Relaxed structures from a DFT study of the reaction O-H* + GaMe3 → O-GaMe2* + CH4 (first ligand exchange) on hydroxylated wurtzite ZnO(0001), with 5.6 bridging OH per nm²

They can include metastable forms and reference structures, such as a clean host or a free molecule. Learned potentials proposed many of the starting structures, and made any amorphous part.

A slab (C2GaH17O54Zn48), relaxed in r2SCAN+rVV10 with the first 54 atoms held:
122
Lattice="11.174 0 0 -5.587 9.677 0 0 0 27.5" pbc="T T F"
H 0.863 1.576 6
H 6.45 1.576 6
H 0.863 4.802 6
H 6.45 4.802 6
H 0.863 8.027 6
H 6.45 8.027 6
O 0.86 1.577 6.964
O 6.447 1.577 6.964
O 3.672 3.197 6.997
O 9.259 3.197 6.997
O 0.86 4.803 6.964
O 6.447 4.803 6.964
O -1.915 6.423 6.997
O 3.672 6.423 6.997
O 0.86 8.028 6.964
O 6.447 8.029 6.964
O -1.915 9.648 6.997
O 3.672 9.648 6.997
Zn 4.475 1.585 7.592
Zn 10.062 1.585 7.592
Zn 1.898 3.19 7.626
Zn 7.486 3.19 7.626
Zn -1.112 4.81 7.592
Zn 4.475 4.81 7.592
Zn -3.688 6.416 7.626
Zn 1.898 6.416 7.626
Zn -1.112 8.036 7.592
Zn 4.475 8.036 7.592
Zn -3.688 9.642 7.626
Zn 1.898 9.642 7.626
O 4.606 1.587 9.586
O 10.193 1.587 9.586
O 1.752 3.179 9.559
O 7.339 3.179 9.559
O -0.981 4.812 9.586
O 4.606 4.812 9.586
O 1.752 6.405 9.559
O 7.339 6.405 9.559
O -0.981 8.038 9.586
O 4.606 8.038 9.586
O -3.836 9.63 9.559
O 1.752 9.63 9.559
Zn 3.638 3.2 10.166
Zn 9.225 3.2 10.166
Zn -1.949 6.425 10.166
Zn 3.638 6.425 10.166
Zn -1.949 9.651 10.166
Zn 3.638 9.651 10.166
Zn 0.864 1.565 10.272
Zn 6.451 1.565 10.272
Zn 0.864 4.791 10.272
Zn 6.451 4.79 10.272
Zn 0.864 8.016 10.272
Zn 6.451 8.016 10.272
O 3.584 3.189 12.132
O 9.169 3.204 12.133
O -2.028 6.418 12.105
O 3.564 6.421 12.145
O -1.975 9.643 12.11
O 3.62 9.674 12.133
O 0.888 1.553 12.243
O 6.477 1.595 12.22
O 6.449 4.777 12.229
O 0.915 8.034 12.232
O 6.449 8.009 12.218
O 0.889 4.797 12.25
Zn -1.022 8.013 12.642
Zn 4.57 1.579 12.692
Zn 10.146 1.617 12.723
Zn -1.047 4.826 12.682
Zn 4.545 4.809 12.704
Zn 4.542 8.034 12.7
Zn 1.789 3.169 12.933
Zn 7.347 6.393 12.933
Zn -3.772 9.59 12.902
Zn 1.805 9.675 12.917
Zn 7.373 3.19 12.996
Zn 1.767 6.417 12.983
O -1.017 7.959 14.542
O 4.536 1.559 14.612
O 4.457 4.808 14.636
O -1.059 4.904 14.596
O 4.488 8.057 14.633
O 10.174 1.7 14.675
O 7.457 0.056 14.905
O 7.3 6.38 14.909
O -3.709 9.521 14.891
O 1.783 3.112 14.986
O 7.395 3.2 14.991
O 1.718 6.423 15.068
Zn 9.346 0.048 15.318
Zn 3.72 3.154 15.332
Zn -1.975 6.466 15.337
Zn -1.79 9.577 15.333
Zn 0.805 1.418 15.383
Zn -1.869 3.31 15.4
Zn 3.679 6.438 15.364
Zn 0.729 8.16 15.438
Zn 0.69 4.73 15.461
Zn 6.248 1.538 15.639
Zn 6.226 4.778 15.576
Zn 6.253 7.98 15.561
O 10.972 0.041 16.652
O 5.279 3.144 16.701
O 5.252 6.425 16.708
O -0.251 9.458 16.658
O -0.538 3.875 16.878
O -1.225 6.751 17.146
H -0.976 5.904 17.541
H 10.955 0.041 17.613
H -0.232 3.267 17.556
H 5.16 3.115 17.655
H 5.156 6.451 17.664
H -3.29 9.129 17.739
Ga -0.848 8.425 18.126
C -2.636 9.109 18.619
H 1.49 7.568 18.691
H 3.005 0.451 19.011
C 0.673 7.978 19.293
H -3.119 8.482 19.372
H 1.053 8.863 19.809
H 0.411 7.237 20.051
